Relaxed structures: PtTeSe on Sb2Te2Se

In the stack, the two sheets are strained by up to about 3% to share a cell.

The stack (Pt9Sb14Se16Te23), relaxed in r2SCAN+rVV10:
62
Lattice="11.2893 0 0 -5.6447 9.7769 0 0 0 27.2106" pbc="T T F"
Te 0 0 7.046
Te 7.256 1.396 7.046
Te 3.225 2.794 7.046
Te -0.804 4.189 7.046
Te 6.452 5.586 7.046
Te 2.419 6.986 7.045
Te -1.614 8.378 7.045
Sb 0.805 2.33 8.749
Sb -0.002 6.517 8.746
Sb 3.228 9.307 8.749
Sb 4.843 0.937 8.751
Sb 8.057 3.725 8.754
Sb 4.035 5.117 8.754
Sb -4.031 7.914 8.75
Se 2.418 0.461 10.53
Se 9.679 1.863 10.53
Se 5.643 3.257 10.5
Se 1.614 4.657 10.525
Se -2.415 6.049 10.523
Se 4.836 7.453 10.522
Se 0.805 8.846 10.53
Sb 7.256 1.392 12.301
Sb 3.231 2.795 12.297
Sb -0.811 4.2 12.296
Sb 6.451 5.587 12.306
Sb 2.412 6.978 12.307
Sb -1.605 8.38 12.307
Sb 5.646 9.772 12.28
Te 4.84 0.922 14.023
Te 0.829 2.327 13.984
Te 8.065 3.742 14.021
Te 4.035 5.118 14.029
Te 0.009 6.521 14.027
Te -4.045 7.889 14.009
Te 3.201 9.326 14.002
Se 7.835 2.324 17.443
Se 4.064 2.352 17.438
Se -1.579 5.6 17.435
Se 2.181 5.603 17.434
Se 5.961 5.605 17.43
Se 0.312 8.857 17.432
Se 0.294 2.344 17.475
Se -3.441 8.88 17.455
Se 4.091 8.851 17.46
Pt 0.314 0.17 18.809
Pt 4.082 0.179 18.789
Pt 7.838 0.161 18.79
Pt -1.582 3.431 18.797
Pt 2.189 3.435 18.792
Pt 5.955 3.43 18.778
Pt -3.452 6.693 18.783
Pt 0.305 6.688 18.782
Pt 4.074 6.68 18.786
Te 5.967 1.262 20.25
Te 4.078 4.509 20.249
Te 7.823 4.525 20.25
Te -1.57 7.78 20.249
Te 2.205 1.263 20.257
Te 9.711 1.256 20.257
Te 0.302 4.521 20.253
Te 2.19 7.761 20.251
Te 5.954 7.763 20.253
